Relaxed structures: P-6m2 NbN(10-11) on R-3m Ba3V2O8(0001)

5 cells of NbN(10-11) on 2 of Ba3V2O8(0001), with [1-10-1] along [1-210]; the film is strained by +4.5% and −3.2% in the plane and −0.3% along its normal. The learned potential PET-MAD placed the film on the substrate, for up to three pairs of terminations. DFT then relaxed up to 6 Å on each side of the interface, with the rest of the substrate held and the rest of the film rigid, and the same atoms of each slab alone.

The interface (18 Ba, 35 N, 35 Nb, 48 O and 12 V atoms), relaxed in r2SCAN+rVV10:
148
Lattice="5.7508 0 0 0 9.9606 0 0 0 48" pbc="T T F"
Ba 2.881 4.979 7.239
Ba 0.006 9.959 7.239
O 2.853 0.064 7.687
O 4.268 2.442 7.697
O 1.503 2.477 7.701
O 5.729 5.044 7.687
O 1.392 7.423 7.697
O 4.378 7.457 7.701
V 2.876 1.658 8.288
V 0.001 6.638 8.288
O 2.874 4.974 9.705
O 5.75 9.954 9.705
Ba 0.001 3.327 9.778
Ba 2.877 8.307 9.778
O 2.877 1.642 10
O 0.001 6.622 10
V 0 0 11.415
V 2.875 4.98 11.415
O 0 1.615 11.982
O 1.476 4.173 11.982
O 4.274 4.173 11.982
O 2.875 6.596 11.982
O 1.399 9.153 11.982
O 4.352 9.153 11.982
Ba 2.875 1.66 12.556
Ba 0 6.64 12.556
Ba 0 3.32 14.188
Ba 2.875 8.3 14.188
O 1.399 0.808 14.762
O 4.352 0.808 14.762
O 2.875 3.365 14.762
O 1.476 5.788 14.762
O 4.274 5.788 14.762
O 0 8.345 14.762
V 0 0 15.345
V 2.875 4.98 15.345
O 0 3.32 16.79
O 2.875 8.3 16.79
Ba 2.875 1.66 16.92
Ba 0 6.64 16.92
O 0 0 17.049
O 2.875 4.98 17.049
V 0 3.32 18.494
V 2.875 8.3 18.494
O 1.399 2.512 19.077
O 4.352 2.512 19.077
O 0 4.936 19.077
O 1.476 7.493 19.077
O 4.274 7.493 19.077
O 2.875 9.916 19.077
Ba 0 0 19.652
Ba 2.875 4.98 19.652
Ba 2.875 1.66 21.283
Ba 0 6.64 21.283
O 0 1.705 21.857
O 1.399 4.128 21.857
O 4.352 4.128 21.857
O 2.875 6.685 21.857
O 1.476 9.108 21.857
O 4.274 9.108 21.857
V 5.747 3.311 22.436
V 2.87 8.301 22.415
Ba 2.994 5.159 23.913
O 5.65 3.293 24.126
O 2.644 8.21 24.088
Ba 0.25 9.76 24.217
O 5.356 6.954 24.296
O 2.404 0.776 25.395
V 0.2 6.527 25.883
O 1.708 5.778 25.979
Ba 3.167 8.103 26.54
Ba 4.857 3.447 26.559
V 2.091 1.369 26.977
O 4.612 5.99 27.136
O 0.364 7.966 27.074
O 0.355 1.287 27.179
O 2.152 3.217 27.19
O 3.781 1.087 27.784
Nb 5.377 1.734 29.123
Nb 1.919 3.797 29.082
Nb 4.262 5.818 29.093
Nb 0.757 7.906 29.05
Nb 3.087 9.862 29.22
N 2.919 7.515 29.428
N 4.092 3.494 29.455
N 0.631 5.481 29.468
N 1.76 1.544 29.581
N 5.23 9.474 29.572
Nb 3.221 2.161 31.037
Nb 5.52 4.123 30.997
Nb 2.061 6.125 30.98
Nb 4.367 8.096 31.017
Nb 0.907 0.142 31.051
N 4.206 5.833 31.338
N 0.757 7.818 31.344
N 5.343 1.856 31.361
N 1.899 3.855 31.357
N 3.049 9.813 31.383
Nb 4.5 0.455 32.943
Nb 1.051 2.455 32.937
Nb 3.353 4.448 32.929
Nb 5.656 6.428 32.926
Nb 2.202 8.414 32.938
N 5.49 4.168 33.25
N 2.041 6.158 33.242
N 0.888 0.175 33.266
N 3.19 2.179 33.26
N 4.341 8.142 33.254
Nb 2.345 0.765 34.835
Nb 4.645 2.757 34.835
Nb 1.195 4.749 34.835
Nb 3.495 6.741 34.835
Nb 0.045 8.733 34.835
N 4.482 0.496 35.16
N 1.032 2.488 35.16
N 3.332 4.48 35.16
N 5.632 6.472 35.16
N 2.182 8.464 35.16
Nb 0.188 1.082 36.736
Nb 2.488 3.074 36.736
Nb 4.788 5.066 36.736
Nb 1.338 7.058 36.736
Nb 3.638 9.05 36.736
N 2.324 0.818 37.057
N 4.624 2.81 37.057
N 1.173 4.802 37.057
N 3.474 6.794 37.057
N 0.023 8.787 37.057
Nb 3.774 1.41 38.66
Nb 0.324 3.402 38.66
Nb 2.624 5.394 38.66
Nb 4.924 7.386 38.66
Nb 1.474 9.378 38.66
N 0.166 1.129 38.965
N 2.466 3.121 38.965
N 4.767 5.114 38.965
N 1.316 7.106 38.965
N 3.616 9.098 38.965
Nb 1.64 1.657 40.536
Nb 3.94 3.649 40.536
Nb 0.489 5.641 40.536
Nb 2.79 7.633 40.536
Nb 5.09 9.625 40.536
N 3.699 1.543 40.791
N 0.248 3.535 40.791
N 2.549 5.527 40.791
N 4.849 7.52 40.791
N 1.398 9.512 40.791

The strained slab of P-6m2 NbN(10-11) alone (35 N and 35 Nb atoms), relaxed in r2SCAN+rVV10:
70
Lattice="5.7508 0 0 0 9.9606 0 0 0 25.6" pbc="T T F"
Nb 5.343 1.833 6.977
Nb 1.893 3.826 6.976
Nb 4.193 5.818 6.977
Nb 0.743 7.81 6.976
Nb 3.043 9.802 6.976
N 1.747 1.484 7.305
N 4.047 3.476 7.305
N 0.597 5.468 7.305
N 2.897 7.46 7.305
N 5.197 9.452 7.305
Nb 0.888 0.119 8.828
Nb 3.189 2.111 8.828
Nb 5.489 4.104 8.828
Nb 2.038 6.096 8.828
Nb 4.339 8.088 8.828
N 5.333 1.83 9.144
N 1.883 3.822 9.144
N 4.183 5.814 9.144
N 0.733 7.806 9.144
N 3.033 9.798 9.144
Nb 4.478 0.437 10.743
Nb 1.028 2.429 10.743
Nb 3.328 4.421 10.743
Nb 5.628 6.414 10.743
Nb 2.178 8.406 10.743
N 0.868 0.16 11.064
N 3.168 2.152 11.064
N 5.469 4.144 11.064
N 2.018 6.136 11.064
N 4.318 8.129 11.064
Nb 2.325 0.746 12.643
Nb 4.625 2.738 12.643
Nb 1.175 4.73 12.643
Nb 3.475 6.723 12.643
Nb 0.024 8.715 12.643
N 4.462 0.477 12.967
N 1.011 2.47 12.967
N 3.312 4.462 12.967
N 5.612 6.454 12.967
N 2.161 8.446 12.967
Nb 0.167 1.063 14.544
Nb 2.468 3.055 14.544
Nb 4.768 5.047 14.544
Nb 1.318 7.039 14.544
Nb 3.618 9.031 14.544
N 2.303 0.799 14.865
N 4.603 2.792 14.865
N 1.153 4.784 14.865
N 3.453 6.776 14.865
N 0.003 8.768 14.865
Nb 3.754 1.391 16.468
Nb 0.303 3.383 16.468
Nb 2.603 5.375 16.468
Nb 4.904 7.368 16.468
Nb 1.453 9.36 16.468
N 0.145 1.111 16.773
N 2.446 3.103 16.773
N 4.746 5.095 16.773
N 1.296 7.087 16.773
N 3.596 9.079 16.773
Nb 1.619 1.638 18.344
Nb 3.919 3.631 18.344
Nb 0.469 5.623 18.344
Nb 2.769 7.615 18.344
Nb 5.07 9.607 18.344
N 3.678 1.525 18.599
N 0.228 3.517 18.599
N 2.528 5.509 18.599
N 4.828 7.501 18.599
N 1.378 9.493 18.599
